Relaxed structures: Ti4In2CO

In Ti4In2CO, one C atom in 4 was replaced by B or N. All runs used one cell of 32 atoms, in which the atoms and the lattice relaxed.

Ti4In2CO (P-3m1), relaxed in r2SCAN (VASP):
{"group": "P-3m1", "cell": {"a": 3.104, "c": 14.089}, "sites": [["C", "1a", 0, 0, 0], ["In", "2d", "1/3", "2/3", 0.2509], ["O", "1b", 0, 0, 0.5], ["Ti", "2d", "1/3", "2/3", 0.5826], ["Ti", "2d", "1/3", "2/3", 0.9204]]}

B substituting for C in Ti4In2CO (P-3m1), 1 in 4, relaxed in r2SCAN (VASP):
{"group": "P-3m1", "cell": {"a": 6.309, "c": 13.862}, "sites": [["B", "1a", 0, 0, 0], ["C", "3e", 0, 0.5, 0], ["In", "2d", "1/3", "2/3", 0.2549], ["In", "6i", 0.1669, 0.3337, 0.7464], ["O", "1b", 0, 0, 0.5], ["O", "3f", 0, 0.5, 0.5], ["Ti", "2d", "1/3", "2/3", 0.5764], ["Ti", "2d", "1/3", "2/3", 0.92], ["Ti", "6i", 0.1666, 0.3332, 0.4229], ["Ti", "6i", 0.17, 0.34, 0.0814]]}

B substituting for C in Ti4In2CO (P-3m1), 1 in 4, relaxed in PBEsol (Quantum ESPRESSO):
{"group": "P-3m1", "cell": {"a": 6.259, "c": 13.719}, "sites": [["B", "1a", 0, 0, 0], ["C", "3e", 0, 0.5, 0], ["In", "2d", "1/3", "2/3", 0.2553], ["In", "6i", 0.1668, 0.3336, 0.7462], ["O", "1b", 0, 0, 0.5], ["O", "3f", 0, 0.5, 0.5], ["Ti", "2d", "1/3", "2/3", 0.5755], ["Ti", "2d", "1/3", "2/3", 0.9199], ["Ti", "6i", 0.1666, 0.3332, 0.424], ["Ti", "6i", 0.1703, 0.3406, 0.0816]]}

N substituting for C in Ti4In2CO (P-3m1), 1 in 4, relaxed in r2SCAN (VASP):
{"group": "P-3m1", "cell": {"a": 6.19, "c": 14.084}, "sites": [["C", "3e", 0, 0.5, 0], ["In", "2d", "1/3", "2/3", 0.2497], ["In", "6i", 0.1665, 0.333, 0.7497], ["N", "1a", 0, 0, 0], ["O", "1b", 0, 0, 0.5], ["O", "3f", 0, 0.5, 0.5], ["Ti", "2d", "1/3", "2/3", 0.5835], ["Ti", "2d", "1/3", "2/3", 0.92], ["Ti", "6i", 0.1658, 0.3316, 0.0791], ["Ti", "6i", 0.1667, 0.3334, 0.4167]]}

N substituting for C in Ti4In2CO (P-3m1), 1 in 4, relaxed in PBEsol (Quantum ESPRESSO):
{"group": "P-3m1", "cell": {"a": 6.165, "c": 13.861}, "sites": [["C", "3e", 0, 0.5, 0], ["In", "2d", "1/3", "2/3", 0.2506], ["In", "6i", 0.1665, 0.3331, 0.7486], ["N", "1a", 0, 0, 0], ["O", "1b", 0, 0, 0.5], ["O", "3f", 0, 0.5, 0.5], ["Ti", "2d", "1/3", "2/3", 0.5809], ["Ti", "2d", "1/3", "2/3", 0.9197], ["Ti", "6i", 0.1656, 0.3312, 0.0793], ["Ti", "6i", 0.1667, 0.3334, 0.4194]]}
